Relaxed point defects in AgTe2NaSn (Pnma)

Each is one defect in a periodic cell, named by the atoms that it adds and removes. Nearby atoms may have rearranged, and its site needn't be the most stable one. Unless it was free, the lattice is the bulk crystal's, which may come from another functional.

One interstitial H atom (Ag20HNa20Sn20Te40, charge +1), loosely relaxed in r2SCAN+rVV10:
101
Lattice="0 8.9862 -4.5125 0 4.4931 9.0249 27.6363 4.4931 0" pbc="T T T"
Na 2.351 7.868 -3.377
Ag 13.806 10.139 -3.418
Te 25.796 12.355 -3.353
Sn 22.292 12.388 -3.226
Te 19.238 12.356 -3.128
Sn 5.37 5.823 -1.488
Te 8.436 5.64 -1.33
Te 8.4 10.135 -1.332
Na 11.501 5.639 -1.167
Te 15.626 5.639 -1.153
Ag 13.798 7.896 -1.166
Na 11.469 10.127 -1.159
Te 15.638 10.134 -1.158
Ag 13.794 12.385 -1.157
Ag 0.023 3.383 -1.118
Te 1.921 5.631 -1.124
Ag 0.034 7.866 -1.106
Te 1.919 10.107 -1.11
Na 25.301 10.103 -1.095
Na 25.294 14.594 -1.1
Sn 19.199 5.644 -0.976
Sn 5.369 9.877 -1.026
Sn 19.203 10.142 -0.975
Te 22.235 5.618 -0.872
Te 22.24 10.108 -0.877
Te 5.392 3.556 0.751
Te 5.411 12.285 0.919
Sn 8.592 3.391 0.965
Te 5.424 7.822 1.01
Sn 8.605 7.857 0.994
Sn 8.561 12.349 0.988
Te 11.9 3.393 1.095
Na 16.181 3.394 1.092
Ag 0.038 5.627 1.14
Ag 13.805 5.632 1.11
Te 11.912 7.882 1.092
Na 16.178 7.886 1.09
Ag 0.034 10.109 1.128
Ag 13.808 10.134 1.102
Te 11.921 12.377 1.093
Na 16.179 12.379 1.092
Ag 0.029 1.098 1.159
Na 2.318 3.367 1.157
Na 2.349 7.863 1.16
Te 25.835 7.86 1.161
Te 25.814 12.355 1.156
Sn 22.291 7.897 1.291
Sn 22.29 12.389 1.292
Te 19.24 7.856 1.381
Te 19.239 12.348 1.38
H 5.263 2.266 1.966
Te 8.406 5.629 3.196
Te 8.409 10.116 3.195
Sn 5.327 5.561 3.324
Sn 5.33 10.133 3.253
Na 11.474 10.128 3.35
Ag 13.796 12.373 3.35
Na 11.474 14.621 3.345
Ag 0.019 3.359 3.448
Te 1.903 5.614 3.405
Na 11.471 5.638 3.366
Te 15.642 5.64 3.358
Ag 0.021 7.863 3.418
Ag 13.798 7.889 3.355
Te 1.887 10.113 3.401
Te 15.646 10.13 3.355
Na 25.3 10.099 3.408
Ag 0.008 12.363 3.42
Te 15.644 14.622 3.358
Na 25.304 14.594 3.412
Sn 19.202 5.65 3.544
Sn 19.206 10.142 3.546
Sn 19.203 14.634 3.54
Te 22.237 5.61 3.635
Te 22.24 10.108 3.641
Te 22.24 14.604 3.644
Te 5.422 12.373 5.391
Te 5.415 7.876 5.453
Sn 8.569 7.881 5.497
Sn 8.579 12.385 5.476
Ag 13.81 5.64 5.614
Te 11.924 7.889 5.606
Na 16.178 7.888 5.609
Ag 13.808 10.145 5.602
Te 11.908 12.388 5.6
Na 16.18 12.38 5.605
Na 2.349 3.369 5.678
Ag 0.026 5.615 5.662
Na 2.349 7.865 5.665
Te 25.796 7.863 5.678
Ag 0.027 10.11 5.693
Te 25.798 12.356 5.667
Sn 22.286 7.89 5.8
Sn 22.288 12.385 5.797
Te 19.238 7.855 5.896
Te 19.238 12.353 5.899
Te 8.411 5.63 7.692
Sn 5.331 5.693 7.674
Te 1.898 5.628 7.907
Ag 13.795 7.875 7.878
Na 25.293 10.118 7.921

One interstitial H atom (Ag20HNa20Sn20Te40, charge -1), loosely relaxed in r2SCAN+rVV10:
101
Lattice="0 8.9862 -4.5125 0 4.4931 9.0249 27.6363 4.4931 0" pbc="T T T"
Na 2.341 7.893 -3.378
Ag 13.782 10.104 -3.384
Te 25.912 12.427 -3.4
Sn 22.291 12.391 -3.251
Te 19.233 12.281 -3.127
Te 8.414 5.634 -1.386
Te 8.413 10.128 -1.39
Sn 5.337 5.594 -1.293
Sn 5.347 10.09 -1.289
Na 25.188 10.125 -1.262
Ag 13.781 7.849 -1.168
Na 25.277 14.598 -1.157
Te 1.939 5.631 -1.128
Na 11.464 5.623 -1.128
Te 15.636 5.613 -1.123
Ag 0.009 7.831 -1.054
Te 1.877 10.104 -1.118
Na 11.465 10.123 -1.119
Te 15.604 10.116 -1.134
Ag 13.778 12.381 -1.142
Ag 0.085 3.403 -0.976
Sn 19.224 5.672 -1.011
Sn 19.147 10.061 -0.989
Te 22.233 5.548 -0.864
Te 22.096 10.019 -0.753
Te 5.426 3.386 0.867
Te 5.436 7.885 0.868
Te 5.431 12.377 0.865
Sn 8.494 3.35 0.958
Sn 8.505 7.843 0.97
Sn 8.501 12.341 0.973
Ag 0.05 1.218 1.112
Te 11.9 3.374 1.125
Na 16.174 3.354 1.113
Ag 0.002 5.646 1.101
Ag 13.801 5.602 1.126
Na 2.409 7.852 1.115
Te 11.926 7.859 1.114
Na 16.134 7.883 1.095
Te 25.759 7.894 1.125
Ag 13.782 10.112 1.148
Na 16.116 12.342 1.121
Te 25.712 12.347 1.126
Te 11.916 12.363 1.125
Ag 27.631 14.554 1.139
Na 2.402 3.373 1.163
Sn 22.187 12.373 1.309
Te 19.176 7.795 1.422
Sn 22.201 7.905 1.392
Te 19.156 12.29 1.383
Te 8.411 5.627 3.122
Te 8.415 10.125 3.128
Sn 5.329 5.592 3.22
Ag 0.059 7.866 3.199
Sn 5.334 10.087 3.228
Te 1.915 5.579 3.346
Ag 0.045 12.319 3.326
Na 11.463 5.632 3.39
Te 15.652 5.619 3.382
Ag 27.625 7.844 3.386
Ag 13.79 7.865 3.369
Te 1.931 10.096 3.369
Na 11.465 10.117 3.387
Te 15.632 10.109 3.386
Na 25.291 10.094 3.411
Ag 13.779 12.339 3.408
Na 11.463 14.615 3.385
Te 15.594 14.603 3.374
Na 25.195 14.597 3.54
Te 22.108 14.653 3.48
Te 22.206 5.55 3.619
Sn 19.169 5.597 3.559
Sn 19.209 10.142 3.603
Te 22.222 10.102 3.599
Sn 19.077 14.563 3.55
Te 5.389 7.875 5.384
Te 5.399 12.37 5.386
Sn 8.468 7.839 5.482
Sn 8.474 12.336 5.474
Na 2.409 3.303 5.637
Ag 0.113 5.374 5.637
Ag 13.784 5.633 5.615
Na 2.286 7.827 5.627
Te 11.92 7.88 5.627
Na 16.124 7.887 5.63
Ag 0.049 10.165 5.649
Ag 13.793 10.153 5.649
Te 26.14 12.221 5.628
Na 16.217 12.35 5.633
Te 11.882 12.367 5.633
Te 25.746 7.791 5.657
Sn 22.224 7.941 5.756
Sn 22.848 12.91 5.812
H 23.975 14.38 5.847
Te 19.167 7.842 5.887
Te 19.236 12.323 5.878
Te 8.416 5.629 7.642
Sn 5.315 5.593 7.738
Te 1.95 5.603 7.896
Ag 13.773 7.882 7.905
Na 25.298 10.117 7.854

One interstitial H atom (Ag20HNa20Sn20Te40, atomic moments summing to 0.6 μB), loosely relaxed in r2SCAN+rVV10:
101
Lattice="0 8.9862 -4.5125 0 4.4931 9.0249 27.6363 4.4931 0" pbc="T T T"
Na 2.364 7.861 -3.359
Ag 13.832 10.132 -3.41
Te 25.773 12.36 -3.354
Sn 22.301 12.387 -3.226
Te 19.237 12.356 -3.124
Sn 5.382 5.735 -1.412
Te 8.439 5.674 -1.387
Te 8.37 10.142 -1.385
Na 11.493 5.639 -1.158
Ag 13.817 7.891 -1.158
Ag 13.822 12.377 -1.158
Ag 0.013 3.382 -1.114
Te 1.883 5.626 -1.116
Te 15.684 5.64 -1.148
Ag 0.017 7.869 -1.11
Sn 5.369 9.876 -1.089
Te 1.893 10.11 -1.104
Na 11.448 10.127 -1.148
Te 15.689 10.129 -1.149
Na 25.293 10.113 -1.099
Na 25.289 14.616 -1.112
Sn 19.176 5.646 -0.976
Sn 19.177 10.14 -0.976
Te 22.236 5.616 -0.872
Te 22.239 10.107 -0.874
Te 5.411 3.608 0.638
Sn 8.465 3.388 0.93
Te 5.418 12.252 0.936
Sn 8.517 7.838 0.992
Sn 8.469 12.323 0.974
Te 11.957 3.391 1.103
Na 16.179 3.389 1.096
Ag 0.028 5.625 1.146
Ag 13.831 5.633 1.113
Te 5.41 7.727 1.115
Te 11.955 7.88 1.099
Na 16.181 7.883 1.092
Ag 0.023 10.119 1.137
Ag 13.829 10.127 1.104
Te 11.971 12.373 1.101
Na 16.178 12.374 1.095
Ag 0.021 1.109 1.162
Na 2.368 3.366 1.164
Na 2.352 7.864 1.16
Te 25.802 7.868 1.159
Te 25.791 12.364 1.151
Sn 22.301 7.896 1.293
Sn 22.301 12.391 1.293
Te 19.239 7.858 1.383
Te 19.237 12.349 1.379
H 5.17 2.29 2.219
Te 8.427 5.632 3.151
Sn 5.357 10.124 3.232
Te 8.436 10.123 3.156
Sn 5.366 5.578 3.271
Ag 13.831 7.882 3.347
Ag 0.008 3.369 3.436
Te 1.877 5.615 3.406
Na 11.481 5.642 3.378
Te 15.697 5.636 3.361
Ag 0.01 7.862 3.416
Te 1.865 10.115 3.406
Na 11.491 10.13 3.361
Te 15.698 10.129 3.36
Na 25.291 10.123 3.397
Ag 0 12.363 3.419
Ag 13.828 12.376 3.363
Na 11.48 14.625 3.355
Te 15.699 14.622 3.364
Na 25.294 14.607 3.405
Sn 19.178 5.651 3.541
Sn 19.183 10.142 3.543
Sn 19.18 14.635 3.542
Te 22.236 5.608 3.636
Te 22.237 10.104 3.641
Te 22.239 14.6 3.645
Te 5.42 12.432 5.35
Te 5.426 7.894 5.43
Sn 8.485 12.384 5.449
Sn 8.49 7.875 5.474
Ag 13.842 5.634 5.616
Te 11.984 7.888 5.612
Na 16.176 7.885 5.61
Ag 13.84 10.147 5.613
Te 11.961 12.384 5.609
Na 16.18 12.378 5.609
Na 2.368 3.377 5.678
Ag 0.015 5.62 5.66
Na 2.362 7.861 5.667
Te 25.775 7.87 5.673
Ag 0.009 10.109 5.679
Te 25.772 12.36 5.666
Sn 22.297 7.89 5.8
Sn 22.301 12.386 5.797
Te 19.235 7.855 5.892
Te 19.236 12.354 5.899
Te 8.429 5.652 7.638
Sn 5.354 5.662 7.715
Te 1.866 5.623 7.917
Ag 13.822 7.875 7.882
Na 25.291 10.127 7.918
